Relaxed point defects in BaMg2V2O8 (P-3)

Each is one defect in a periodic cell, named by the atoms that it adds and removes. Nearby atoms may have rearranged, and its site needn't be the most stable one. Unless it was free, the lattice is the bulk crystal's, which may come from another functional.

One O vacancy (Ba8Mg16O63V16, net moment 2 μB), relaxed in r2SCAN+U:
103
Lattice="5.5875 9.6778 0 0 -19.3555 0 -5.5875 -9.6778 -16.286" pbc="T T T"
Ba -3.113 -24.229 -16.216
O -2.265 -19.386 -14.952
O -4.485 -17.572 -14.913
O -4.817 -14.419 -14.782
O -4.593 -11.59 -14.756
O -4.467 -21.532 -14.703
O -1.821 -16.617 -14.683
O -2.347 -9.444 -14.654
O -1.791 -6.677 -14.672
O -1.555 -3.135 -14.733
O -1.605 -12.414 -14.613
O -4.448 -26.961 -14.513
O 0.24 -14.489 -14.404
V -2.899 -17.91 -14.317
V 0.08 -3.27 -14.205
Mg 0.067 -6.441 -14.072
Mg -2.693 -21.06 -14.021
V -0.071 -12.857 -13.96
V -2.82 -7.904 -14.027
Mg -2.898 -11.151 -13.865
Mg -0.238 -16.222 -13.561
O -3.016 -18.087 -12.67
O 0.132 -3.28 -12.533
O -2.73 -7.883 -12.367
O -0.042 -12.681 -12.302
O -2.535 -21.011 -12.092
O 0.235 -6.423 -12.127
O -2.948 -11.073 -11.944
O -0.632 -16.483 -11.65
Mg -2.19 -17.52 -11.028
Mg 0.097 -3.289 -10.625
V 0.366 -6.551 -10.47
V -2.56 -20.782 -10.443
Mg -0.132 -12.432 -10.39
Mg -2.69 -7.763 -10.441
V 0.255 -15.517 -10.322
V -2.966 -10.928 -10.278
O -2.026 -19.201 -9.991
O 1.967 -6.959 -9.972
O 1.918 -15.869 -9.845
O 1.475 -11.456 -9.786
O -0.797 -7.673 -9.848
O 2.024 0.281 -9.774
O -0.698 -14.167 -9.69
O -1.388 -11.141 -9.651
O 0.056 -5.018 -9.728
O -1.423 -2.492 -9.69
O 1.553 -2.44 -9.612
Ba 0.27 -9.549 -8.188
Ba 2.626 -4.743 -8.214
Ba -2.321 -4.667 -8.114
Ba -0.047 -0.346 -8.096
O -1.635 -16.383 -6.622
O 0.896 -14.472 -6.577
O -1.444 -12.826 -6.575
O 1.113 -11.659 -6.599
O -2.021 -9.674 -6.591
O 3.211 -9.429 -6.636
O 1.261 -7.473 -6.635
O -1.772 -6.882 -6.592
O 1.228 1.643 -6.565
O 0.266 -4.68 -6.54
O -1.429 -2.532 -6.533
O 1.271 -2.084 -6.445
V 0.184 -12.998 -6.034
V 2.825 -7.862 -6.025
V 2.86 1.474 -6.024
Mg 0.183 -16.176 -5.884
V 0.039 -3.12 -5.846
Mg 3.064 -1.713 -5.783
Mg 2.769 -11.107 -5.734
Mg -0.086 -6.41 -5.711
O 0.185 -12.963 -4.362
O 2.788 -7.886 -4.355
O 2.894 1.468 -4.352
O -0.032 -3.179 -4.186
O 0.162 -16.165 -3.929
O 2.956 -1.767 -3.86
O 2.807 -11.155 -3.83
O -0.099 -6.395 -3.802
Mg 0.167 -12.951 -2.452
Mg 2.694 -7.924 -2.414
Mg 2.942 1.463 -2.428
V 0.112 -16.221 -2.261
V 2.817 -11.131 -2.159
Mg -0.105 -3.206 -2.243
V 2.855 -1.795 -2.195
V -0.057 -6.38 -2.129
O 4.486 -7.615 -1.687
O -0.18 -14.661 -1.576
O 1.827 -12.418 -1.575
O 4.434 -11.345 -1.595
O 2.137 -9.638 -1.642
O 1.592 -6.493 -1.635
O 1.736 -2.968 -1.625
O 2.436 -0.236 -1.594
O 4.647 1.92 -1.58
O 1.608 2.614 -1.584
O 4.799 4.755 -1.557
O 4.4 -2.202 -1.544
Ba 3.061 -4.798 -0.004
Ba 5.469 -0.192 -0.004
Ba 0.152 0.201 -0.034
